Relaxed structures from a DFT study of these cases:
- a 2-atom W cluster on 4H-SiC(0001), with one H on each top Si atom
- a single W adatom on 4H-SiC(0001), with one H on each top Si atom
- a 3-atom W cluster on 4H-SiC(0001), with one H on each top Si atom

They can include metastable forms and reference structures, such as a clean host or a free molecule. Learned potentials proposed many of the starting structures, and made any amorphous part.

A slab (C48H24Si48W), relaxed in r2SCAN+rVV10 with the first 36 atoms held:
121
Lattice="10.6518 0 0 -5.3259 9.2248 0 0 0 29.3" pbc="T T F"
H 0 0 2
H 5.326 0 2
H 2.663 1.537 2
H 7.989 1.537 2
H 0 3.075 2
H 5.326 3.075 2
H -2.663 4.612 2
H 2.663 4.612 2
H 0 6.15 2
H 5.326 6.15 2
H -2.663 7.687 2
H 2.663 7.687 2
C 0 0 3.098
C 5.326 0 3.098
C 2.663 1.537 3.098
C 7.989 1.537 3.098
C 0 3.075 3.098
C 5.326 3.075 3.098
C -2.663 4.612 3.098
C 2.663 4.612 3.098
C 0 6.15 3.098
C 5.326 6.15 3.098
C -2.663 7.687 3.098
C 2.663 7.687 3.098
Si 3.551 0 3.729
Si 8.876 0 3.729
Si 0.888 1.537 3.729
Si 6.214 1.537 3.729
Si -1.775 3.075 3.729
Si 3.551 3.075 3.729
Si 0.888 4.612 3.729
Si 6.214 4.612 3.729
Si -1.775 6.15 3.729
Si 3.551 6.15 3.729
Si -4.438 7.687 3.729
Si 0.888 7.687 3.729
C 3.547 0 5.615
C 8.877 0 5.614
C 0.887 1.538 5.62
C 6.214 1.538 5.615
C -1.773 3.078 5.615
C 3.551 3.073 5.619
C 0.888 4.613 5.62
C 6.215 4.611 5.619
C 3.554 6.145 5.613
C -1.775 6.151 5.62
C -4.439 7.688 5.62
C 0.888 7.687 5.614
Si 5.322 0 6.237
Si 10.65 0.001 6.25
Si 2.662 1.537 6.248
Si 7.992 1.542 6.237
Si 0 3.076 6.25
Si 5.327 3.074 6.247
Si -2.661 4.614 6.248
Si 2.664 4.611 6.247
Si 5.327 6.148 6.247
Si 0.001 6.152 6.25
Si -2.663 7.688 6.25
Si 2.667 7.682 6.235
C 5.322 0.001 8.114
C 10.648 0.002 8.138
C 2.661 1.536 8.134
C 7.991 1.542 8.114
C -0.001 3.077 8.137
C 5.327 3.074 8.134
C -2.66 4.614 8.134
C 2.665 4.61 8.131
C 5.328 6.148 8.131
C 0.001 6.155 8.138
C -2.663 7.689 8.137
C 2.668 7.679 8.108
Si 1.78 9.217 8.715
Si 1.771 0.001 8.773
Si 4.438 1.536 8.764
Si 9.758 1.54 8.77
Si 1.775 3.075 8.77
Si 7.103 3.075 8.764
Si -0.885 4.617 8.773
Si 4.439 4.611 8.769
Si -3.55 6.15 8.77
Si 1.782 6.151 8.766
Si -0.886 7.695 8.77
Si 4.435 7.683 8.766
C 1.782 9.215 10.544
C 1.763 0.002 10.667
C 4.436 1.538 10.667
C 9.743 1.543 10.679
C 1.772 3.072 10.665
C 7.103 3.078 10.667
C -0.883 4.625 10.667
C 4.442 4.608 10.66
C 1.783 6.145 10.66
C -3.545 6.151 10.665
C -0.881 7.709 10.678
C 4.44 7.678 10.66
Si 5.381 0.025 11.219
Si 7.941 1.503 11.217
Si 2.657 1.534 11.282
Si -0.005 3.081 11.284
Si 5.328 3.071 11.293
Si -2.656 4.616 11.282
Si 2.667 4.609 11.278
Si 5.328 6.146 11.278
Si 0.015 6.166 11.286
Si -2.665 7.695 11.283
Si 2.661 7.691 11.298
Si 5.305 9.22 11.286
H 2.661 1.532 12.773
H -0.001 3.086 12.775
H 5.318 3.089 12.782
H -2.656 4.612 12.773
H 2.67 4.607 12.769
H 5.327 6.141 12.769
H 0.019 6.167 12.78
H -2.671 7.694 12.775
H 5.302 9.217 12.78
H 8.013 1.466 12.947
H 0.05 9.155 12.951
W 1.809 9.165 13.035
H 1.878 9.041 14.761

A slab (C48H24Si48W, net moment 2 μB), relaxed in r2SCAN+rVV10 with the first 36 atoms held:
121
Lattice="10.6518 0 0 -5.3259 9.2248 0 0 0 29.3" pbc="T T F"
H 0 0 2
H 5.326 0 2
H 2.663 1.537 2
H 7.989 1.537 2
H 0 3.075 2
H 5.326 3.075 2
H -2.663 4.612 2
H 2.663 4.612 2
H 0 6.15 2
H 5.326 6.15 2
H -2.663 7.687 2
H 2.663 7.687 2
C 0 0 3.098
C 5.326 0 3.098
C 2.663 1.537 3.098
C 7.989 1.537 3.098
C 0 3.075 3.098
C 5.326 3.075 3.098
C -2.663 4.612 3.098
C 2.663 4.612 3.098
C 0 6.15 3.098
C 5.326 6.15 3.098
C -2.663 7.687 3.098
C 2.663 7.687 3.098
Si 3.551 0 3.729
Si 8.876 0 3.729
Si 0.888 1.537 3.729
Si 6.214 1.537 3.729
Si -1.775 3.075 3.729
Si 3.551 3.075 3.729
Si 0.888 4.612 3.729
Si 6.214 4.612 3.729
Si -1.775 6.15 3.729
Si 3.551 6.15 3.729
Si -4.438 7.687 3.729
Si 0.888 7.687 3.729
C 3.551 0 5.617
C 8.875 0 5.617
C 0.889 1.538 5.617
C 6.214 1.538 5.617
C -1.774 3.075 5.617
C 3.552 3.075 5.617
C 0.888 4.612 5.617
C 6.215 4.612 5.617
C -1.774 6.15 5.617
C 3.549 6.15 5.617
C -4.439 7.687 5.616
C 0.887 7.687 5.617
Si -0.001 0.001 6.242
Si 5.327 0 6.246
Si 2.665 1.538 6.246
Si 7.988 1.538 6.247
Si 0.001 3.075 6.246
Si 5.327 3.075 6.246
Si -2.661 4.612 6.246
Si 2.662 4.612 6.247
Si 0.001 6.149 6.246
Si 5.325 6.149 6.242
Si -2.663 7.687 6.243
Si 2.661 7.687 6.248
C 5.327 -0.001 8.13
C 10.649 0.002 8.123
C 2.666 1.538 8.131
C 7.988 1.539 8.13
C 0.001 3.075 8.13
C 5.327 3.075 8.13
C -2.66 4.612 8.131
C 2.662 4.611 8.13
C 5.323 6.148 8.123
C 0.001 6.15 8.13
C -2.664 7.687 8.129
C 2.66 7.687 8.132
Si 1.77 0.005 8.751
Si 7.101 0.002 8.771
Si 4.443 1.536 8.77
Si 9.762 1.539 8.763
Si 1.776 3.074 8.767
Si 7.102 3.075 8.767
Si -0.882 4.613 8.77
Si 4.436 4.611 8.763
Si 1.775 6.148 8.771
Si 7.096 6.145 8.751
Si -0.884 7.687 8.76
Si 4.437 7.687 8.758
C 1.76 0.01 10.647
C 7.086 6.14 10.648
C -0.913 7.688 10.632
C 4.437 7.687 10.64
C 7.105 0.005 10.665
C 4.442 1.547 10.667
C 9.761 1.537 10.655
C 1.776 3.07 10.659
C 7.102 3.08 10.659
C -0.883 4.603 10.666
C 4.435 4.613 10.655
C 1.778 6.145 10.665
Si -2.702 7.687 11.176
Si 5.334 0.015 11.31
Si 2.668 1.536 11.28
Si 7.989 1.542 11.28
Si 0.003 3.065 11.279
Si 5.329 3.084 11.28
Si -2.658 4.613 11.281
Si 2.663 4.608 11.28
Si 0.008 6.135 11.31
Si 5.31 6.152 11.268
Si 2.665 7.687 11.292
Si 5.31 9.222 11.268
H 2.652 1.522 12.771
H 7.993 1.55 12.769
H 0.006 3.06 12.769
H 5.332 3.09 12.77
H 2.666 4.6 12.769
H 7.979 4.627 12.771
H 5.322 6.161 12.758
H -2.717 7.69 12.766
H 2.757 7.687 12.769
H 5.323 9.213 12.758
W -0.759 7.686 13.04
H 0.727 7.671 13.875
H -1.155 7.683 14.723

A slab (C48H24Si48W), relaxed in PBEsol with the first 36 atoms held:
121
Lattice="10.6518 0 0 -5.3259 9.2248 0 0 0 29.3" pbc="T T F"
H 0 0 2
H 5.326 0 2
H 2.663 1.537 2
H 7.989 1.537 2
H 0 3.075 2
H 5.326 3.075 2
H -2.663 4.612 2
H 2.663 4.612 2
H 0 6.15 2
H 5.326 6.15 2
H -2.663 7.687 2
H 2.663 7.687 2
C 0 0 3.098
C 5.326 0 3.098
C 2.663 1.537 3.098
C 7.989 1.537 3.098
C 0 3.075 3.098
C 5.326 3.075 3.098
C -2.663 4.612 3.098
C 2.663 4.612 3.098
C 0 6.15 3.098
C 5.326 6.15 3.098
C -2.663 7.687 3.098
C 2.663 7.687 3.098
Si 3.551 0 3.729
Si 8.876 0 3.729
Si 0.888 1.537 3.729
Si 6.214 1.537 3.729
Si -1.775 3.075 3.729
Si 3.551 3.075 3.729
Si 0.888 4.612 3.729
Si 6.214 4.612 3.729
Si -1.775 6.15 3.729
Si 3.551 6.15 3.729
Si -4.438 7.687 3.729
Si 0.888 7.687 3.729
C 3.546 0 5.615
C 8.877 0 5.615
C 0.886 1.538 5.62
C 6.214 1.538 5.615
C -1.773 3.079 5.615
C 3.551 3.073 5.619
C 0.888 4.614 5.621
C 6.215 4.611 5.619
C 3.554 6.144 5.613
C -1.775 6.152 5.62
C -4.439 7.688 5.621
C 0.887 7.687 5.615
Si 5.321 0 6.237
Si 2.661 1.537 6.25
Si 7.992 1.542 6.238
Si 5.327 3.074 6.249
Si -2.661 4.614 6.25
Si 2.664 4.611 6.249
Si 5.327 6.148 6.249
Si 2.667 7.681 6.234
Si 10.65 0.001 6.252
Si 0 3.076 6.252
Si 0 6.152 6.252
Si -2.664 7.689 6.252
C 5.321 0.002 8.116
C 10.647 0.003 8.142
C 2.661 1.536 8.137
C 7.99 1.542 8.116
C -0.002 3.077 8.141
C 5.327 3.074 8.137
C -2.66 4.614 8.137
C 2.664 4.61 8.134
C 5.328 6.147 8.134
C 0.001 6.156 8.142
C -2.663 7.69 8.141
C 2.669 7.677 8.107
Si 1.781 9.215 8.713
Si 1.77 0.001 8.778
Si 4.438 1.536 8.768
Si 9.755 1.541 8.776
Si 1.774 3.075 8.773
Si 7.103 3.075 8.768
Si -0.885 4.618 8.778
Si 4.439 4.611 8.773
Si -3.55 6.15 8.773
Si 1.781 6.151 8.767
Si -0.885 7.697 8.776
Si 4.435 7.683 8.767
C 1.786 9.206 10.542
C 1.76 0.003 10.674
C 4.434 1.54 10.671
C 9.739 1.545 10.687
C 1.771 3.072 10.668
C 7.101 3.08 10.671
C -0.882 4.628 10.674
C 4.442 4.607 10.665
C 1.783 6.144 10.662
C -3.546 6.152 10.668
C -0.881 7.713 10.687
C 4.44 7.678 10.662
Si 5.385 0.032 11.226
Si 7.932 1.502 11.226
Si 2.656 1.535 11.287
Si -0.006 3.083 11.29
Si 5.329 3.07 11.301
Si -2.657 4.617 11.287
Si 2.667 4.608 11.283
Si 5.328 6.144 11.283
Si 0.015 6.171 11.292
Si -2.667 7.696 11.29
Si 2.664 7.687 11.289
Si 5.301 9.222 11.292
H 2.658 1.534 12.791
H 0.003 3.091 12.794
H 5.32 3.085 12.802
H -2.657 4.616 12.791
H 2.67 4.607 12.787
H 5.327 6.142 12.787
H 0.028 6.175 12.799
H -2.678 7.693 12.794
H 5.291 9.213 12.799
H 8.027 1.448 13.023
H 0.059 9.145 13.02
W 1.809 9.169 13.024
H 1.864 9.078 14.754

A slab (C48H24Si48W), relaxed in rev-vdW-DF2 with the first 36 atoms held:
121
Lattice="10.6518 0 0 -5.3259 9.2248 0 0 0 29.3" pbc="T T F"
H 0 0 2
H 5.326 0 2
H 2.663 1.537 2
H 7.989 1.537 2
H 0 3.075 2
H 5.326 3.075 2
H -2.663 4.612 2
H 2.663 4.612 2
H 0 6.15 2
H 5.326 6.15 2
H -2.663 7.687 2
H 2.663 7.687 2
C 0 0 3.098
C 5.326 0 3.098
C 2.663 1.537 3.098
C 7.989 1.537 3.098
C 0 3.075 3.098
C 5.326 3.075 3.098
C -2.663 4.612 3.098
C 2.663 4.612 3.098
C 0 6.15 3.098
C 5.326 6.15 3.098
C -2.663 7.687 3.098
C 2.663 7.687 3.098
Si 3.551 0 3.729
Si 8.876 0 3.729
Si 0.888 1.537 3.729
Si 6.214 1.537 3.729
Si -1.775 3.075 3.729
Si 3.551 3.075 3.729
Si 0.888 4.612 3.729
Si 6.214 4.612 3.729
Si -1.775 6.15 3.729
Si 3.551 6.15 3.729
Si -4.438 7.687 3.729
Si 0.888 7.687 3.729
C 3.546 0 5.622
C 8.877 0 5.622
C 0.886 1.538 5.627
C 6.213 1.538 5.622
C -1.773 3.079 5.622
C 3.551 3.073 5.626
C 0.888 4.613 5.628
C 6.215 4.611 5.626
C 3.554 6.145 5.62
C -1.775 6.152 5.627
C -4.439 7.688 5.628
C 0.888 7.687 5.622
Si 5.321 0 6.25
Si 7.992 1.542 6.25
Si 2.667 7.681 6.247
Si 10.65 0.001 6.264
Si 2.661 1.537 6.262
Si 0 3.076 6.264
Si 5.327 3.074 6.261
Si -2.661 4.614 6.262
Si 2.664 4.611 6.261
Si 5.327 6.148 6.261
Si 0 6.152 6.264
Si -2.664 7.688 6.264
C 5.321 0.001 8.134
C 7.99 1.542 8.134
C 2.669 7.677 8.126
C 10.647 0.002 8.159
C 2.661 1.536 8.155
C -0.002 3.077 8.159
C 5.327 3.074 8.154
C -2.66 4.614 8.155
C 2.664 4.61 8.152
C 5.328 6.148 8.152
C 0.001 6.155 8.159
C -2.663 7.69 8.159
Si 1.781 9.215 8.735
Si 1.77 0.001 8.8
Si 4.438 1.536 8.789
Si 9.756 1.54 8.797
Si 1.775 3.075 8.796
Si 7.103 3.075 8.79
Si -0.886 4.617 8.8
Si 4.439 4.611 8.795
Si -3.55 6.15 8.796
Si 1.781 6.151 8.791
Si -0.886 7.696 8.797
Si 4.435 7.683 8.791
C 1.785 9.209 10.568
C 1.762 0.003 10.702
C 4.435 1.54 10.699
C 9.74 1.544 10.714
C 1.772 3.072 10.699
C 7.101 3.079 10.699
C -0.883 4.626 10.702
C 4.441 4.608 10.693
C 1.782 6.145 10.692
C -3.546 6.152 10.698
C -0.881 7.711 10.714
C 4.44 7.679 10.692
Si 5.384 0.03 11.259
Si 2.657 1.534 11.323
Si 7.934 1.502 11.259
Si -0.006 3.081 11.326
Si 5.328 3.071 11.334
Si -2.657 4.616 11.323
Si 2.666 4.609 11.319
Si 5.327 6.146 11.319
Si 0.015 6.168 11.327
Si -2.665 7.696 11.326
Si 2.662 7.691 11.331
Si 5.303 9.221 11.327
H 2.662 1.532 12.824
H -0.001 3.087 12.827
H 5.318 3.088 12.833
H -2.657 4.611 12.824
H 2.67 4.608 12.82
H 5.326 6.142 12.819
H 0.022 6.17 12.831
H -2.673 7.695 12.827
H 5.298 9.215 12.831
H 8.032 1.463 13.053
H 0.043 9.146 13.051
W 1.805 9.175 13.083
H 1.866 9.076 14.817

A slab (C48H24Si48W2), relaxed in r2SCAN+rVV10 with the first 36 atoms held:
122
Lattice="10.6518 0 0 -5.3259 9.2248 0 0 0 29.3" pbc="T T F"
H 0 0 2
H 5.326 0 2
H 2.663 1.537 2
H 7.989 1.537 2
H 0 3.075 2
H 5.326 3.075 2
H -2.663 4.612 2
H 2.663 4.612 2
H 0 6.15 2
H 5.326 6.15 2
H -2.663 7.687 2
H 2.663 7.687 2
C 0 0 3.098
C 5.326 0 3.098
C 2.663 1.537 3.098
C 7.989 1.537 3.098
C 0 3.075 3.098
C 5.326 3.075 3.098
C -2.663 4.612 3.098
C 2.663 4.612 3.098
C 0 6.15 3.098
C 5.326 6.15 3.098
C -2.663 7.687 3.098
C 2.663 7.687 3.098
Si 3.551 0 3.729
Si 8.876 0 3.729
Si 0.888 1.537 3.729
Si 6.214 1.537 3.729
Si -1.775 3.075 3.729
Si 3.551 3.075 3.729
Si 0.888 4.612 3.729
Si 6.214 4.612 3.729
Si -1.775 6.15 3.729
Si 3.551 6.15 3.729
Si -4.438 7.687 3.729
Si 0.888 7.687 3.729
C 3.552 0 5.614
C 0.887 1.535 5.617
C 6.217 1.539 5.616
C 3.551 3.077 5.615
C 8.877 3.071 5.618
C 0.886 4.61 5.621
C 6.216 4.617 5.613
C -1.774 6.149 5.616
C 3.548 6.151 5.617
C -4.44 7.688 5.615
C 0.889 7.686 5.618
C 3.55 9.223 5.621
Si 5.329 0.001 6.239
Si 2.663 1.538 6.241
Si 5.33 3.08 6.237
Si -2.661 4.609 6.241
Si 2.662 4.614 6.246
Si 0 6.149 6.247
Si 5.323 6.152 6.243
Si -2.664 7.687 6.239
Si 10.651 -0.001 6.251
Si 7.991 1.534 6.253
Si -0.001 3.069 6.251
Si 2.662 7.688 6.255
C 5.328 0.004 8.12
C 2.665 1.539 8.12
C 7.993 1.53 8.141
C -0.001 3.065 8.138
C 5.334 3.085 8.113
C -2.66 4.606 8.123
C 2.661 4.615 8.132
C -0.002 6.15 8.139
C 5.32 6.153 8.124
C -2.665 7.684 8.12
C 2.66 7.688 8.147
C -5.324 9.221 8.137
Si 4.448 1.55 8.736
Si 7.093 6.137 8.742
Si -0.891 7.701 8.744
Si 1.778 0 8.762
Si 7.095 0.001 8.783
Si 9.769 1.522 8.794
Si 1.778 3.074 8.761
Si 7.105 3.069 8.763
Si -0.889 4.602 8.761
Si 4.439 4.613 8.76
Si 1.775 6.149 8.774
Si 4.44 7.69 8.787
C 4.468 1.566 10.609
C 7.074 6.1 10.625
C -0.885 7.677 10.627
C -3.541 9.193 10.628
C 9.773 1.509 10.697
C 1.781 3.07 10.651
C 7.109 3.063 10.653
C -0.891 4.587 10.662
C 4.432 4.607 10.651
C 1.764 6.141 10.69
C 4.428 7.673 10.68
C 1.764 9.222 10.689
Si 2.713 1.547 11.234
Si -0.023 6.13 11.204
Si -2.682 7.606 11.19
Si 5.3 0.038 11.31
Si 7.994 1.532 11.298
Si 0.013 3.045 11.295
Si 5.336 3.081 11.264
Si 2.667 4.596 11.285
Si 7.981 4.592 11.276
Si 5.311 6.136 11.282
Si 2.656 7.687 11.305
Si 5.342 9.181 11.404
H 7.97 1.554 12.788
H 0.031 3.084 12.784
H 5.324 3.063 12.753
H 2.674 4.59 12.774
H 7.979 4.614 12.765
H 5.347 6.122 12.771
H -0.189 6.219 12.767
H 2.647 7.681 12.796
W 2.066 0.132 13.054
W -1.199 8.003 13.084
H 2.547 1.59 13.777
H 3.757 0.283 13.911
H 1.492 0.189 14.671
H -1.153 7.61 14.758

A slab (C48H24Si48W2), relaxed in PBEsol with the first 36 atoms held:
122
Lattice="10.6518 0 0 -5.3259 9.2248 0 0 0 29.3" pbc="T T F"
H 0 0 2
H 5.326 0 2
H 2.663 1.537 2
H 7.989 1.537 2
H 0 3.075 2
H 5.326 3.075 2
H -2.663 4.612 2
H 2.663 4.612 2
H 0 6.15 2
H 5.326 6.15 2
H -2.663 7.687 2
H 2.663 7.687 2
C 0 0 3.098
C 5.326 0 3.098
C 2.663 1.537 3.098
C 7.989 1.537 3.098
C 0 3.075 3.098
C 5.326 3.075 3.098
C -2.663 4.612 3.098
C 2.663 4.612 3.098
C 0 6.15 3.098
C 5.326 6.15 3.098
C -2.663 7.687 3.098
C 2.663 7.687 3.098
Si 3.551 0 3.729
Si 8.876 0 3.729
Si 0.888 1.537 3.729
Si 6.214 1.537 3.729
Si -1.775 3.075 3.729
Si 3.551 3.075 3.729
Si 0.888 4.612 3.729
Si 6.214 4.612 3.729
Si -1.775 6.15 3.729
Si 3.551 6.15 3.729
Si -4.438 7.687 3.729
Si 0.888 7.687 3.729
C 3.552 0 5.615
C 0.887 1.535 5.618
C 6.217 1.539 5.616
C 3.551 3.078 5.616
C 8.878 3.071 5.618
C 0.886 4.61 5.622
C 6.216 4.617 5.613
C -1.774 6.149 5.617
C 3.547 6.151 5.618
C -4.44 7.689 5.616
C 0.889 7.686 5.619
C 3.551 9.222 5.622
Si 5.329 0.002 6.24
Si 2.663 1.538 6.242
Si 5.33 3.081 6.238
Si -2.66 4.609 6.241
Si 2.662 4.614 6.249
Si 0 6.149 6.25
Si 5.322 6.153 6.243
Si -2.665 7.688 6.241
Si 0 -0.001 6.254
Si 7.992 1.534 6.255
Si -0.001 3.069 6.253
Si 2.662 7.687 6.257
C 5.328 0.004 8.122
C 2.665 1.539 8.123
C 7.994 1.53 8.144
C -0.001 3.064 8.143
C 5.334 3.086 8.114
C -2.659 4.605 8.124
C 2.661 4.616 8.136
C -0.002 6.15 8.144
C 5.318 6.153 8.124
C -2.666 7.685 8.125
C 2.66 7.688 8.15
C -5.322 9.221 8.141
Si 4.449 1.552 8.736
Si 7.092 6.135 8.741
Si -0.891 7.702 8.748
Si 1.779 0.002 8.771
Si 7.095 0.001 8.786
Si 9.77 1.52 8.801
Si 1.778 3.074 8.765
Si 7.105 3.069 8.765
Si -0.889 4.601 8.767
Si 4.439 4.614 8.763
Si 1.774 6.15 8.781
Si 4.439 7.69 8.789
C 4.471 1.569 10.61
C 7.07 6.092 10.622
C -0.886 7.681 10.634
C -3.54 9.195 10.642
C 9.775 1.503 10.706
C 1.781 3.069 10.656
C 7.111 3.061 10.656
C -0.891 4.583 10.669
C 4.432 4.608 10.655
C 1.762 6.141 10.7
C 4.426 7.672 10.681
C 1.763 9.222 10.691
Si 2.72 1.551 11.242
Si -0.029 6.13 11.212
Si -2.686 7.596 11.183
Si 5.301 0.043 11.308
Si 7.994 1.53 11.303
Si 0.015 3.04 11.303
Si 5.339 3.084 11.268
Si 2.667 4.595 11.292
Si 7.981 4.591 11.282
Si 5.31 6.137 11.288
Si 2.655 7.688 11.311
Si 5.339 9.174 11.414
H 7.967 1.553 12.805
H 0.037 3.077 12.805
H 5.326 3.064 12.77
H 2.68 4.585 12.793
H 7.975 4.619 12.784
H 5.352 6.129 12.789
H -0.222 6.214 12.798
H 2.652 7.688 12.815
W 2.077 0.105 13.035
W -1.186 7.987 13.059
H 2.556 1.542 13.817
H 3.748 0.273 13.907
H 1.508 0.144 14.66
H -1.133 7.588 14.739

A slab (C48H24Si48W2), relaxed in rev-vdW-DF2 with the first 36 atoms held:
122
Lattice="10.6518 0 0 -5.3259 9.2248 0 0 0 29.3" pbc="T T F"
H 0 0 2
H 5.326 0 2
H 2.663 1.537 2
H 7.989 1.537 2
H 0 3.075 2
H 5.326 3.075 2
H -2.663 4.612 2
H 2.663 4.612 2
H 0 6.15 2
H 5.326 6.15 2
H -2.663 7.687 2
H 2.663 7.687 2
C 0 0 3.098
C 5.326 0 3.098
C 2.663 1.537 3.098
C 7.989 1.537 3.098
C 0 3.075 3.098
C 5.326 3.075 3.098
C -2.663 4.612 3.098
C 2.663 4.612 3.098
C 0 6.15 3.098
C 5.326 6.15 3.098
C -2.663 7.687 3.098
C 2.663 7.687 3.098
Si 3.551 0 3.729
Si 8.876 0 3.729
Si 0.888 1.537 3.729
Si 6.214 1.537 3.729
Si -1.775 3.075 3.729
Si 3.551 3.075 3.729
Si 0.888 4.612 3.729
Si 6.214 4.612 3.729
Si -1.775 6.15 3.729
Si 3.551 6.15 3.729
Si -4.438 7.687 3.729
Si 0.888 7.687 3.729
C 3.552 0 5.622
C 0.887 1.535 5.624
C 6.217 1.539 5.623
C 3.551 3.077 5.622
C 8.877 3.071 5.625
C 0.886 4.61 5.628
C 6.216 4.617 5.62
C -1.774 6.149 5.624
C 3.548 6.151 5.625
C -4.44 7.688 5.623
C 0.889 7.686 5.626
C 3.55 9.223 5.628
Si 5.329 0.001 6.253
Si 10.651 -0.001 6.266
Si 2.663 1.539 6.254
Si 7.991 1.534 6.267
Si -0.001 3.069 6.265
Si 5.33 3.08 6.251
Si -2.661 4.609 6.255
Si 2.662 4.614 6.26
Si 0 6.149 6.261
Si 5.323 6.152 6.257
Si -2.664 7.687 6.253
Si 2.662 7.688 6.269
C 5.328 0.004 8.141
C 2.665 1.54 8.14
C 5.334 3.085 8.133
C -2.66 4.605 8.143
C 5.319 6.152 8.145
C -2.666 7.684 8.142
C 7.993 1.53 8.162
C -0.001 3.065 8.159
C 2.661 4.616 8.152
C -0.002 6.15 8.161
C 2.661 7.688 8.167
C -5.324 9.221 8.158
Si 1.778 0.002 8.788
Si 7.096 0 8.809
Si 9.769 1.521 8.822
Si 4.448 1.551 8.761
Si 1.778 3.074 8.786
Si 7.105 3.069 8.789
Si -0.89 4.601 8.787
Si 4.439 4.613 8.787
Si 1.775 6.15 8.801
Si 7.092 6.137 8.768
Si -0.891 7.702 8.77
Si 4.44 7.69 8.813
C 4.467 1.565 10.641
C 9.774 1.507 10.733
C 1.78 3.071 10.683
C 7.109 3.062 10.687
C -0.892 4.585 10.695
C 4.432 4.606 10.685
C 1.765 6.141 10.724
C 7.073 6.098 10.658
C -0.886 7.679 10.664
C 4.428 7.673 10.712
C -3.54 9.195 10.662
C 1.764 9.221 10.721
Si -0.024 6.129 11.244
Si -2.685 7.607 11.229
Si 5.302 0.04 11.347
Si 2.714 1.548 11.276
Si 7.994 1.531 11.339
Si 0.014 3.044 11.336
Si 5.336 3.08 11.305
Si 2.666 4.595 11.326
Si 7.982 4.591 11.317
Si 5.311 6.136 11.324
Si 2.657 7.687 11.346
Si 5.343 9.178 11.45
H 7.969 1.552 12.839
H 0.031 3.086 12.835
H 5.324 3.061 12.804
H 2.674 4.589 12.825
H 7.979 4.614 12.816
H 5.347 6.121 12.822
H -0.193 6.211 12.818
H 2.65 7.682 12.847
W 2.064 0.132 13.109
W -1.193 8.008 13.135
H 2.522 1.604 13.854
H 3.768 0.306 13.958
H 1.507 0.17 14.744
H -1.114 7.626 14.822

A slab (C48H24Si48W3), relaxed in r2SCAN+rVV10 with the first 36 atoms held:
123
Lattice="10.6518 0 0 -5.3259 9.2248 0 0 0 29.3" pbc="T T F"
H 0 0 2
H 5.326 0 2
H 2.663 1.537 2
H 7.989 1.537 2
H 0 3.075 2
H 5.326 3.075 2
H -2.663 4.612 2
H 2.663 4.612 2
H 0 6.15 2
H 5.326 6.15 2
H -2.663 7.687 2
H 2.663 7.687 2
C 0 0 3.098
C 5.326 0 3.098
C 2.663 1.537 3.098
C 7.989 1.537 3.098
C 0 3.075 3.098
C 5.326 3.075 3.098
C -2.663 4.612 3.098
C 2.663 4.612 3.098
C 0 6.15 3.098
C 5.326 6.15 3.098
C -2.663 7.687 3.098
C 2.663 7.687 3.098
Si 3.551 0 3.729
Si 8.876 0 3.729
Si 0.888 1.537 3.729
Si 6.214 1.537 3.729
Si -1.775 3.075 3.729
Si 3.551 3.075 3.729
Si 0.888 4.612 3.729
Si 6.214 4.612 3.729
Si -1.775 6.15 3.729
Si 3.551 6.15 3.729
Si -4.438 7.687 3.729
Si 0.888 7.687 3.729
C 3.547 0 5.612
C 8.877 0 5.616
C 0.887 1.54 5.618
C 6.215 1.536 5.617
C -1.774 3.075 5.619
C 3.55 3.076 5.618
C 0.885 4.609 5.624
C 6.218 4.609 5.613
C -1.774 6.15 5.62
C 3.552 6.147 5.611
C -4.44 7.69 5.618
C 0.886 7.685 5.614
Si -0.002 0.007 6.248
Si 2.662 1.536 6.244
Si 7.992 1.537 6.247
Si 5.327 3.073 6.242
Si -2.661 4.611 6.248
Si 2.662 4.614 6.246
Si 5.328 6.145 6.236
Si -2.665 7.687 6.244
Si 2.663 7.682 6.236
Si -0.006 9.223 6.236
Si -0.004 3.069 6.258
Si 0.001 6.148 6.251
C -0.003 0.012 8.134
C 2.662 1.536 8.128
C 7.988 1.537 8.132
C 5.327 3.073 8.124
C -2.659 4.61 8.135
C 2.662 4.618 8.132
C 0.004 6.149 8.141
C 5.33 6.141 8.109
C -2.667 7.687 8.126
C 2.668 7.684 8.109
C -0.01 9.222 8.11
C -0.007 3.064 8.16
Si 4.449 7.684 8.732
Si 1.767 9.215 8.729
Si 4.438 1.535 8.754
Si 9.743 1.523 8.81
Si 1.783 3.075 8.756
Si 7.099 3.071 8.768
Si -0.887 4.614 8.774
Si 4.439 4.611 8.754
Si 7.1 6.149 8.757
Si 1.785 6.164 8.781
Si -0.891 7.687 8.76
Si -3.555 9.222 8.771
C 4.439 1.54 10.648
C 1.795 3.08 10.645
C 4.436 4.614 10.65
C -3.549 6.151 10.649
C 4.469 7.676 10.587
C 1.752 9.209 10.578
C 9.729 1.536 10.744
C 7.085 3.089 10.658
C -0.882 4.622 10.683
C 1.794 6.179 10.694
C -0.89 7.686 10.654
C -3.539 9.222 10.66
Si 5.333 -0.001 11.239
Si 0.03 3.092 11.21
Si 5.321 6.157 11.235
Si 2.667 1.531 11.274
Si 5.318 3.081 11.259
Si 2.671 4.629 11.274
Si 7.979 4.618 11.284
Si 0.015 6.171 11.29
Si -2.658 7.686 11.272
Si 2.719 7.761 11.306
Si 7.838 1.508 11.357
Si 5.351 9.155 11.356
H 5.328 0.03 12.746
H 5.274 6.19 12.74
H 2.673 1.552 12.765
H 0.178 3.05 12.759
H 5.321 3.068 12.763
H 2.684 4.597 12.768
H -2.702 4.679 12.767
H -0.012 6.175 12.78
H -2.657 7.675 12.763
W 9.729 1.379 13.161
W 3.418 8.437 13.637
W 7.479 1.109 13.83
H 8.543 2.642 13.946
H 1.749 8.549 14.444
H -0.053 1.51 14.653
